Relaxed structures from a DFT study of Hf(NEt2)4 adsorbed on amorphous SiO2 with 4.1 OH per nm²

They can include metastable forms and reference structures, such as a clean host or a free molecule. Learned potentials proposed many of the starting structures, and made any amorphous part.

A slab (C16H64HfN4O120Si58), relaxed in r2SCAN+rVV10 with the first 68 atoms held:
263
Lattice="16.9037 0 0 -0.0083 17.1644 0 0 0 35" pbc="T T F"
H 10.616 1.342 5
H 2.16 9.924 5
H 2.668 0.668 5.221
H 15.612 7.37 5.189
H 7.798 8.538 5.236
H 11.116 9.251 5.221
H 7.156 15.953 5.189
H 16.245 17.12 5.236
O 8.445 7.943 5.618
O 16.893 16.526 5.618
O 2.127 1.013 5.933
O 10.575 9.595 5.933
O 16.772 5.327 6.092
O 8.316 13.909 6.092
H 2.018 3.974 6.212
H 10.465 12.556 6.212
Si 10.798 1.415 6.449
Si 15.903 6.655 6.436
Si 2.342 9.997 6.449
Si 7.447 15.237 6.436
O 12.301 2.023 6.744
Si 9.534 8.569 6.654
O 3.845 10.605 6.744
Si 1.078 17.151 6.654
H 5.013 0.811 6.884
H 13.46 9.393 6.884
Si 1.007 4.649 7.027
Si 9.455 13.231 7.027
O 9.667 2.399 7.086
O 14.518 6.223 7.147
O 2.218 8.501 7.092
O 1.211 10.981 7.086
O 6.062 14.805 7.147
O 10.665 17.083 7.092
O 10.306 7.273 7.21
O 1.85 15.855 7.21
O 16.693 7.598 7.481
O 8.237 16.18 7.481
O 14.925 2.126 7.704
O 6.469 10.708 7.704
O 0.374 0.865 7.784
O 1.732 5.891 7.81
O 8.822 9.447 7.784
O 10.179 14.474 7.81
O 10.386 4.781 7.875
O 1.93 13.363 7.875
Si 13.327 1.973 8
O 0.263 3.551 7.951
Si 1.32 7.47 7.968
Si 4.871 10.555 8
O 8.71 12.133 7.951
Si 9.767 16.052 7.968
Si 16.445 2.143 8.301
Si 9.608 3.451 8.312
Si 10.825 6.255 8.346
Si 7.989 10.725 8.301
Si 1.152 12.034 8.312
Si 2.369 14.837 8.346
O 13.062 0.506 8.647
O 4.606 9.089 8.647
O 8.096 3.811 8.835
O 16.543 12.393 8.835
O 12.956 3.131 9.101
O 4.5 11.713 9.101
O 10.351 2.717 9.562
O 1.894 11.3 9.562
O 10.039 6.651 9.685
O 1.583 15.233 9.685
Si 5.182 0.861 8.328
Si 13.63 9.446 8.327
O 14.79 10.544 8.441
O 6.321 1.981 8.453
O 12.414 6.208 8.66
Si 14.003 6.521 8.669
O 3.959 14.797 8.659
Si 5.55 15.104 8.669
O 14.186 8.083 8.995
O 5.74 16.667 8.989
O 12.286 9.832 9.148
O 3.835 1.235 9.152
O 1.251 7.863 9.542
O 9.697 16.464 9.531
Si 7.007 2.888 9.566
Si 15.448 11.469 9.559
O 14.894 5.762 9.808
O 6.438 14.348 9.808
O 16.5 1.983 9.903
O 8.037 10.559 9.902
Si 13.192 0.093 10.215
Si 4.738 8.684 10.215
O 14.254 12.329 10.229
O 5.82 3.748 10.269
O 2.123 2.533 10.541
O 6.146 7.979 10.502
O 10.555 11.133 10.524
O 14.607 16.585 10.501
O 7.911 1.988 10.579
O 16.355 10.57 10.576
Si 3.272 1.393 10.664
Si 13.174 3 10.704
O 3.526 7.758 10.716
Si 11.711 10.009 10.655
Si 4.72 11.59 10.705
O 11.97 16.334 10.703
O 0.158 4.378 10.78
O 8.601 12.958 10.778
Si 9.472 2.351 10.913
Si 0.576 2.801 10.909
Si 1.005 10.948 10.909
Si 9.012 11.384 10.911
O 14.656 3.502 11.042
Si 15.52 4.864 11.008
Si 1.959 8.105 10.969
O 6.203 12.086 11.031
Si 7.065 13.451 11.01
Si 10.401 16.664 10.968
O 13.104 1.445 11.107
Si 10.045 7.362 11.131
O 4.654 10.032 11.104
Si 1.595 15.935 11.138
O 11.146 8.567 11.19
O 2.724 17.119 11.214
O 8.606 8.024 11.372
O 0.173 16.641 11.356
O 10.192 1.037 11.497
O 1.733 9.634 11.491
O 4.448 1.988 11.648
O 12.882 10.608 11.635
Si 5.196 3.438 11.736
O 12.193 3.779 11.73
Si 13.62 12.078 11.709
O 3.743 12.375 11.732
Si 7.077 7.855 11.813
Si 15.547 16.462 11.807
O 9.392 3.66 11.857
O 0.932 12.25 11.854
O 9.85 15.725 12.146
O 1.444 7.193 12.199
O 4.144 4.521 12.349
O 10.204 6.197 12.259
O 12.619 13.207 12.266
O 1.739 14.779 12.272
O 0.403 2.236 12.404
O 6.776 6.368 12.377
O 8.828 10.79 12.395
O 15.274 14.979 12.368
O 15.406 5.441 12.518
O 6.948 14.019 12.517
O 6.499 3.621 12.704
H 13.169 8.255 12.734
O 14.941 12.24 12.662
O 15.279 0.512 12.876
Si 9.691 4.814 12.949
O 6.793 9.065 12.882
Si 1.215 13.398 12.96
H 16.22 8.599 13.254
H 12.895 1.528 13.372
Si 12.21 3.657 13.38
Si 6.847 5.08 13.365
Si 3.767 12.285 13.383
Si 15.266 13.689 13.357
Si 16.207 1.733 13.468
H 12.175 7.003 13.474
H 14.865 9.707 13.459
H 4.617 10.22 13.493
Si 7.724 10.301 13.457
Si 1.981 7.275 13.745
C 12.849 7.83 13.683
O 11.95 15.312 13.684
Si 10.369 15.713 13.711
O 12.28 2.102 13.845
O 15.326 3.029 13.842
Si 4.113 5.212 13.836
O 3.505 6.691 13.76
H 16.51 10.256 13.783
O 6.819 11.586 13.808
Si 12.5 13.779 13.832
O 10.831 4.269 13.939
Si 14.963 4.622 13.877
O 8.372 5.038 13.881
C 15.828 9.409 13.873
O 3.876 10.724 13.854
O 2.363 12.837 13.938
Si 6.519 13.205 13.883
O 16.798 13.606 13.885
O 13.353 4.607 13.981
O 4.902 13.241 13.982
H 2.546 9.454 14.108
H 10.7 0.728 14.184
H 13.724 7.421 14.186
H 11.173 9.124 14.172
O 5.635 5.293 14.433
O 1.945 8.742 14.387
O 14.063 13.91 14.411
O 10.133 17.142 14.421
H 12.744 9.826 14.495
O 9.588 14.56 14.543
C 12.174 8.883 14.557
O 0.155 1.2 14.741
O 1.069 6.296 14.679
O 8.544 9.748 14.747
O 11.561 12.888 14.722
H 10.231 13.791 14.713
H 3.114 3.422 14.83
O 3.116 4.382 14.83
H 1.553 5.503 14.962
H 16.377 5.855 15.047
H 8.062 14.245 15.041
O 15.534 5.374 15.168
O 7.148 13.89 15.174
C 15.682 8.954 15.318
H 8.085 9.15 15.339
H 16.613 0.668 15.4
H 15.154 8 15.359
H 15.688 11.735 15.447
H 10.387 7.33 15.555
H 11.873 6.403 15.684
H 16.676 8.761 15.737
H 9.36 12.021 15.863
N 12.074 8.479 15.97
H 11.771 11.961 16.015
C 11.325 7.244 16.129
N 14.953 9.889 16.165
H 0.787 10.579 16.403
C 15.606 11.175 16.387
C 9.438 12.218 16.93
C 0.073 11.091 17.048
N 11.903 11.658 17.031
H 14.945 11.791 17.024
H 13.257 13.239 16.952
Hf 13.164 9.764 17.05
H 9.613 13.284 17.074
H 0.46 12.094 17.238
H 10.316 10.308 17.345
H 8.477 11.977 17.386
H 14.649 6.874 17.511
C 10.527 11.363 17.55
H 10.425 6.005 17.638
C 11.009 6.924 17.575
C 12.473 12.898 17.631
H 11.706 13.677 17.625
H 15.902 8.071 17.857
H 10.432 7.728 18.041
H 0.015 10.55 17.996
H 11.925 6.789 18.152
C 15.25 7.323 18.307
H 10.542 11.489 18.635
H 15.875 6.537 18.733
N 13.43 8.92 18.872
C 13.02 12.695 19.029
H 13.81 11.938 19.052
C 14.374 7.935 19.383
H 11.653 9.9 19.376
H 13.448 13.627 19.4
H 12.246 12.387 19.734
C 12.368 9.2 19.832
H 13.798 7.136 19.879
H 11.795 8.282 20.038
H 15.011 8.375 20.163
H 13.487 10.652 21.004
C 12.844 9.784 21.16
H 13.408 9.046 21.731
H 11.99 10.09 21.768

A slab (C16H64HfN4O120Si58), relaxed in r2SCAN+rVV10 with the first 68 atoms held:
263
Lattice="16.9037 0 0 -0.0083 17.1644 0 0 0 35" pbc="T T F"
H 10.616 1.342 5
H 2.16 9.924 5
H 2.668 0.668 5.221
H 15.612 7.37 5.189
H 7.798 8.538 5.236
H 11.116 9.251 5.221
H 7.156 15.953 5.189
H 16.245 17.12 5.236
O 8.445 7.943 5.618
O 16.893 16.526 5.618
O 2.127 1.013 5.933
O 10.575 9.595 5.933
O 16.772 5.327 6.092
O 8.316 13.909 6.092
H 2.018 3.974 6.212
H 10.465 12.556 6.212
Si 10.798 1.415 6.449
Si 15.903 6.655 6.436
Si 2.342 9.997 6.449
Si 7.447 15.237 6.436
O 12.301 2.023 6.744
Si 9.534 8.569 6.654
O 3.845 10.605 6.744
Si 1.078 17.151 6.654
H 5.013 0.811 6.884
H 13.46 9.393 6.884
Si 1.007 4.649 7.027
Si 9.455 13.231 7.027
O 9.667 2.399 7.086
O 14.518 6.223 7.147
O 2.218 8.501 7.092
O 1.211 10.981 7.086
O 6.062 14.805 7.147
O 10.665 17.083 7.092
O 10.306 7.273 7.21
O 1.85 15.855 7.21
O 16.693 7.598 7.481
O 8.237 16.18 7.481
O 14.925 2.126 7.704
O 6.469 10.708 7.704
O 0.374 0.865 7.784
O 1.732 5.891 7.81
O 8.822 9.447 7.784
O 10.179 14.474 7.81
O 10.386 4.781 7.875
O 1.93 13.363 7.875
Si 13.327 1.973 8
O 0.263 3.551 7.951
Si 1.32 7.47 7.968
Si 4.871 10.555 8
O 8.71 12.133 7.951
Si 9.767 16.052 7.968
Si 16.445 2.143 8.301
Si 9.608 3.451 8.312
Si 10.825 6.255 8.346
Si 7.989 10.725 8.301
Si 1.152 12.034 8.312
Si 2.369 14.837 8.346
O 13.062 0.506 8.647
O 4.606 9.089 8.647
O 8.096 3.811 8.835
O 16.543 12.393 8.835
O 12.956 3.131 9.101
O 4.5 11.713 9.101
O 10.351 2.717 9.562
O 1.894 11.3 9.562
O 10.039 6.651 9.685
O 1.583 15.233 9.685
Si 5.18 0.865 8.329
Si 13.63 9.448 8.327
O 14.789 10.546 8.442
O 6.318 1.985 8.458
O 12.414 6.209 8.661
Si 14.003 6.523 8.668
O 3.96 14.796 8.661
Si 5.551 15.105 8.669
O 14.186 8.085 8.993
O 5.737 16.669 8.989
O 12.285 9.833 9.149
O 3.835 1.241 9.156
O 1.255 7.868 9.539
O 9.697 16.465 9.532
Si 7.007 2.891 9.57
Si 15.45 11.469 9.561
O 14.897 5.77 9.808
O 6.452 14.354 9.803
O 16.493 1.983 9.903
O 8.041 10.554 9.903
Si 13.192 0.094 10.215
Si 4.745 8.684 10.214
O 14.258 12.328 10.235
O 5.824 3.754 10.277
O 2.114 2.529 10.547
O 6.159 7.981 10.485
O 14.607 16.581 10.493
O 7.912 1.99 10.581
O 16.358 10.57 10.577
O 10.552 11.103 10.556
Si 3.27 1.397 10.667
Si 13.172 3 10.704
O 3.531 7.76 10.72
Si 11.725 9.994 10.664
Si 4.723 11.59 10.705
O 11.969 16.338 10.705
O 0.158 4.378 10.772
O 8.607 12.947 10.796
Si 9.472 2.355 10.914
Si 0.567 2.8 10.911
Si 1.008 10.948 10.911
Si 9.008 11.368 10.927
O 14.651 3.512 11.041
Si 15.523 4.868 11.006
Si 1.962 8.104 10.966
O 6.209 12.088 11.007
Si 7.07 13.451 11.006
Si 10.399 16.667 10.97
O 13.113 1.445 11.106
Si 10.064 7.352 11.135
O 4.662 10.032 11.106
Si 1.596 15.938 11.136
O 11.186 8.54 11.2
O 2.729 17.119 11.215
O 0.177 16.65 11.348
O 8.628 8.027 11.375
O 10.191 1.041 11.5
O 1.736 9.633 11.492
O 12.894 10.599 11.638
O 4.438 2.002 11.654
Si 5.191 3.449 11.741
O 12.181 3.772 11.724
Si 13.626 12.07 11.714
O 3.755 12.374 11.74
Si 7.092 7.843 11.793
Si 15.551 16.455 11.796
O 9.387 3.67 11.852
O 0.937 12.248 11.857
O 9.844 15.729 12.149
O 1.433 7.182 12.182
O 4.146 4.548 12.344
O 10.226 6.198 12.27
O 6.797 6.347 12.333
O 12.623 13.199 12.268
O 1.736 14.782 12.269
O 15.291 14.963 12.337
O 0.383 2.244 12.408
O 8.81 10.772 12.414
O 15.424 5.44 12.519
O 6.932 14.02 12.512
O 6.487 3.62 12.721
O 14.946 12.231 12.668
O 15.274 0.496 12.874
O 6.787 9.035 12.874
Si 9.693 4.816 12.951
Si 1.215 13.402 12.96
H 15.771 8.097 13.26
H 14.468 9.285 13.281
Si 15.274 13.69 13.347
H 12.939 1.55 13.411
Si 12.212 3.667 13.374
Si 6.85 5.087 13.357
Si 3.762 12.291 13.393
Si 16.183 1.731 13.465
H 4.567 10.21 13.485
Si 7.676 10.296 13.452
H 10.985 9.159 13.579
H 16.123 9.782 13.643
Si 1.943 7.267 13.735
O 6.741 11.57 13.744
O 11.951 15.319 13.67
Si 10.369 15.712 13.712
O 15.272 3.013 13.819
Si 4.114 5.245 13.828
O 3.483 6.718 13.761
C 15.392 8.982 13.777
Si 12.51 13.791 13.826
O 12.303 2.12 13.86
O 10.825 4.256 13.941
Si 14.954 4.617 13.868
O 13.342 4.654 13.946
O 8.372 5.046 13.879
O 3.847 10.728 13.865
O 2.36 12.85 13.942
Si 6.502 13.194 13.87
O 16.799 13.609 13.886
O 4.889 13.259 13.997
H 2.45 9.45 14.117
H 10.697 0.724 14.191
H 12.558 9.371 14.322
O 5.639 5.341 14.415
O 1.846 8.733 14.375
O 14.073 13.936 14.394
O 10.132 17.137 14.43
C 11.497 9.213 14.536
O 9.602 14.551 14.548
O 0.129 1.22 14.748
O 1.052 6.26 14.656
O 11.585 12.906 14.736
H 10.255 13.786 14.718
H 3.152 3.443 14.837
O 3.133 4.403 14.828
H 11.72 7.1 14.826
O 8.439 9.795 14.797
H 1.552 5.475 14.936
H 11.088 10.106 15.024
H 15.168 11.434 14.963
H 8.09 14.191 15.019
H 16.377 5.818 15.056
O 15.541 5.325 15.176
C 15.162 8.657 15.249
O 7.184 13.819 15.165
H 14.511 7.783 15.336
H 16.582 0.716 15.426
H 10.186 7.744 15.413
C 11.266 7.952 15.351
H 7.939 9.248 15.405
H 16.121 8.367 15.702
H 0.387 10.365 15.738
N 14.555 9.732 16.031
C 15.24 11.022 15.975
H 11.871 5.298 16.133
H 9.863 11.419 16.128
H 11.868 12.183 16.138
H 0.215 12.01 16.346
C 16.703 11.002 16.4
H 14.686 11.735 16.614
N 11.818 8.086 16.695
H 12.991 14.238 16.829
H 13.336 5.815 16.971
C 12.263 5.652 17.086
Hf 12.861 9.764 17.089
C 10.203 11.708 17.122
N 11.697 11.73 17.088
H 9.846 12.73 17.287
H 11.31 14.46 17.312
H 16.824 10.63 17.418
C 11.566 6.928 17.544
H 10.479 6.747 17.597
C 12.287 14.114 17.653
H 12.109 4.858 17.821
H 9.895 9.729 17.937
H 15.139 7.429 18.045
C 12.246 12.667 18.116
H 8.54 10.844 18.16
C 9.629 10.768 18.161
H 13.252 12.337 18.397
H 12.606 14.754 18.477
H 11.896 7.169 18.556
H 15.574 9.729 18.834
N 13.507 9.465 18.972
H 11.635 12.564 19.015
C 15.183 7.637 19.116
H 9.972 11.006 19.171
C 14.865 9.105 19.38
H 16.183 7.384 19.474
H 14.469 6.98 19.617
H 11.515 9.231 19.571
C 12.515 9.251 20.023
H 15.008 9.331 20.444
H 12.652 8.256 20.471
H 12.321 11.295 20.724
C 12.532 10.304 21.128
H 13.504 10.346 21.622
H 11.783 10.073 21.887

A slab (C16H64HfN4O120Si58), relaxed in r2SCAN+rVV10 with the first 68 atoms held:
263
Lattice="16.9037 0 0 -0.0083 17.1644 0 0 0 35" pbc="T T F"
H 10.616 1.342 5
H 2.16 9.924 5
H 2.668 0.668 5.221
H 15.612 7.37 5.189
H 7.798 8.538 5.236
H 11.116 9.251 5.221
H 7.156 15.953 5.189
H 16.245 17.12 5.236
O 8.445 7.943 5.618
O 16.893 16.526 5.618
O 2.127 1.013 5.933
O 10.575 9.595 5.933
O 16.772 5.327 6.092
O 8.316 13.909 6.092
H 2.018 3.974 6.212
H 10.465 12.556 6.212
Si 10.798 1.415 6.449
Si 15.903 6.655 6.436
Si 2.342 9.997 6.449
Si 7.447 15.237 6.436
O 12.301 2.023 6.744
Si 9.534 8.569 6.654
O 3.845 10.605 6.744
Si 1.078 17.151 6.654
H 5.013 0.811 6.884
H 13.46 9.393 6.884
Si 1.007 4.649 7.027
Si 9.455 13.231 7.027
O 9.667 2.399 7.086
O 14.518 6.223 7.147
O 2.218 8.501 7.092
O 1.211 10.981 7.086
O 6.062 14.805 7.147
O 10.665 17.083 7.092
O 10.306 7.273 7.21
O 1.85 15.855 7.21
O 16.693 7.598 7.481
O 8.237 16.18 7.481
O 14.925 2.126 7.704
O 6.469 10.708 7.704
O 0.374 0.865 7.784
O 1.732 5.891 7.81
O 8.822 9.447 7.784
O 10.179 14.474 7.81
O 10.386 4.781 7.875
O 1.93 13.363 7.875
Si 13.327 1.973 8
O 0.263 3.551 7.951
Si 1.32 7.47 7.968
Si 4.871 10.555 8
O 8.71 12.133 7.951
Si 9.767 16.052 7.968
Si 16.445 2.143 8.301
Si 9.608 3.451 8.312
Si 10.825 6.255 8.346
Si 7.989 10.725 8.301
Si 1.152 12.034 8.312
Si 2.369 14.837 8.346
O 13.062 0.506 8.647
O 4.606 9.089 8.647
O 8.096 3.811 8.835
O 16.543 12.393 8.835
O 12.956 3.131 9.101
O 4.5 11.713 9.101
O 10.351 2.717 9.562
O 1.894 11.3 9.562
O 10.039 6.651 9.685
O 1.583 15.233 9.685
Si 5.184 0.859 8.329
Si 13.616 9.453 8.329
O 6.328 1.973 8.452
O 14.741 10.583 8.471
O 12.415 6.215 8.66
Si 14.004 6.529 8.668
O 3.959 14.794 8.66
Si 5.551 15.098 8.671
O 14.191 8.094 8.987
O 5.737 16.662 8.993
O 12.254 9.807 9.138
O 3.84 1.243 9.153
O 1.247 7.872 9.536
O 9.708 16.452 9.537
Si 7.004 2.889 9.565
Si 15.441 11.492 9.577
O 14.897 5.777 9.809
O 6.444 14.334 9.803
O 16.492 1.983 9.903
O 8.045 10.552 9.903
Si 13.207 0.102 10.216
Si 4.738 8.671 10.211
O 5.812 3.751 10.256
O 14.267 12.367 10.281
O 2.11 2.529 10.541
O 6.151 7.97 10.481
O 14.622 16.59 10.499
O 7.908 1.988 10.578
O 16.349 10.581 10.58
O 10.563 11.109 10.573
Si 3.271 1.403 10.663
Si 13.172 3.007 10.705
O 3.521 7.75 10.711
Si 11.72 9.98 10.66
Si 4.717 11.575 10.704
O 11.988 16.34 10.715
O 0.155 4.382 10.774
O 8.605 12.936 10.79
Si 9.468 2.356 10.911
Si 0.565 2.805 10.909
Si 1.007 10.948 10.909
Si 9.01 11.357 10.939
O 14.651 3.518 11.038
Si 15.52 4.877 11.009
Si 1.954 8.1 10.965
O 6.197 12.077 11.045
Si 7.068 13.436 11.009
Si 10.416 16.672 10.969
O 13.117 1.451 11.107
Si 10.047 7.352 11.137
O 4.649 10.019 11.097
Si 1.614 15.932 11.14
O 11.172 8.539 11.21
O 2.734 17.122 11.21
O 8.615 8.028 11.37
O 0.188 16.628 11.378
O 10.19 1.04 11.494
O 1.728 9.631 11.49
O 4.435 2.011 11.649
O 12.928 10.57 11.607
Si 5.181 3.463 11.725
O 12.182 3.778 11.726
O 3.73 12.346 11.727
O 9.387 3.666 11.848
Si 7.078 7.877 11.802
Si 13.646 12.037 11.752
O 0.933 12.258 11.844
Si 15.557 16.459 11.809
O 1.416 7.175 12.171
O 9.895 15.731 12.167
O 4.132 4.558 12.324
O 10.212 6.194 12.269
O 1.786 14.773 12.265
O 15.267 14.964 12.348
O 0.381 2.246 12.406
O 6.778 6.391 12.372
O 8.824 10.777 12.426
O 12.594 13.074 12.422
O 15.41 5.448 12.52
O 6.957 14.019 12.511
O 6.479 3.644 12.695
O 14.973 12.227 12.694
O 6.769 9.111 12.823
O 15.278 0.503 12.882
Si 9.678 4.814 12.951
Si 1.254 13.395 12.951
H 12.992 1.59 13.439
Si 12.203 3.681 13.377
Si 6.829 5.105 13.358
Si 3.77 12.238 13.377
Si 15.322 13.69 13.353
Si 16.183 1.748 13.47
H 12.059 8.065 13.487
H 4.594 10.154 13.488
Si 7.718 10.277 13.505
Si 1.915 7.25 13.73
Si 10.406 15.758 13.724
O 15.265 3.029 13.819
Si 4.093 5.239 13.819
O 3.458 6.71 13.76
H 13.605 8.834 13.804
O 11.955 15.252 13.752
O 12.307 2.127 13.855
O 10.809 4.25 13.941
Si 14.941 4.637 13.874
O 8.353 5.028 13.869
H 11.772 10.523 13.852
O 3.871 10.682 13.851
O 6.878 11.612 13.868
O 2.374 12.806 13.936
Si 6.513 13.21 13.875
O 16.843 13.634 13.878
Si 12.588 13.778 13.92
O 13.328 4.664 13.958
O 4.901 13.208 13.956
H 2.411 9.423 14.135
H 10.832 0.781 14.153
C 12.639 8.587 14.246
O 10.259 0.041 14.4
O 5.613 5.322 14.416
O 1.795 8.712 14.371
O 14.14 13.932 14.432
O 1.028 6.223 14.632
O 9.543 14.681 14.59
C 11.886 9.83 14.698
H 14.132 11.164 14.736
O 0.132 1.246 14.753
H 3.148 3.424 14.823
O 3.106 4.382 14.801
O 8.37 9.531 14.759
H 1.534 5.441 14.909
H 10.851 9.546 14.948
O 11.703 12.959 14.984
H 10.1 13.966 14.95
H 7.954 14.385 15.032
H 16.361 5.827 15.069
H 12.799 7.898 15.074
O 15.512 5.352 15.183
O 7.072 13.978 15.159
H 9.926 7.385 15.279
H 11.978 12.049 15.41
H 16.575 0.839 15.488
H 8.787 9.887 15.582
C 13.911 10.745 15.727
H 9.551 11.98 15.699
H 14.422 9.775 15.757
N 12.459 10.565 15.855
H 9.103 6.021 16.038
C 9.666 6.932 16.238
H 7.938 11.774 16.35
H 11.56 5.963 16.448
C 8.997 11.824 16.632
H 15.552 11.807 16.617
H 13.565 7.153 16.807
H 8.997 7.623 16.756
C 14.487 11.648 16.799
H 13.997 12.623 16.803
C 10.906 6.614 17.049
N 9.399 10.525 17.205
H 8.686 13.899 17.154
N 11.649 7.804 17.434
H 7.574 9.512 17.544
Hf 11.351 9.808 17.464
C 9.197 13.022 17.552
C 13.06 7.518 17.714
H 10.253 13.267 17.666
H 14.371 11.199 17.787
H 10.626 6.027 17.936
H 13.565 8.462 17.981
C 8.355 10.032 18.12
H 11.95 12.433 18.389
H 12.956 5.507 18.509
H 8.784 12.828 18.543
H 7.858 10.882 18.603
C 13.295 6.495 18.822
H 9.41 8.24 18.812
H 14.361 6.423 19.046
C 8.884 9.113 19.212
N 12.156 10.525 19.181
C 12.222 11.973 19.347
H 13.258 12.296 19.525
H 12.764 6.758 19.738
H 8.058 8.732 19.815
H 14.679 9.564 19.81
H 9.569 9.646 19.876
H 12.338 8.712 20.16
C 12.585 9.759 20.343
H 10.299 12.181 20.321
C 11.324 12.533 20.445
H 11.318 13.624 20.41
C 14.072 9.877 20.662
H 14.352 10.901 20.916
H 12.001 10.049 21.228
H 11.669 12.239 21.437
H 14.329 9.244 21.514
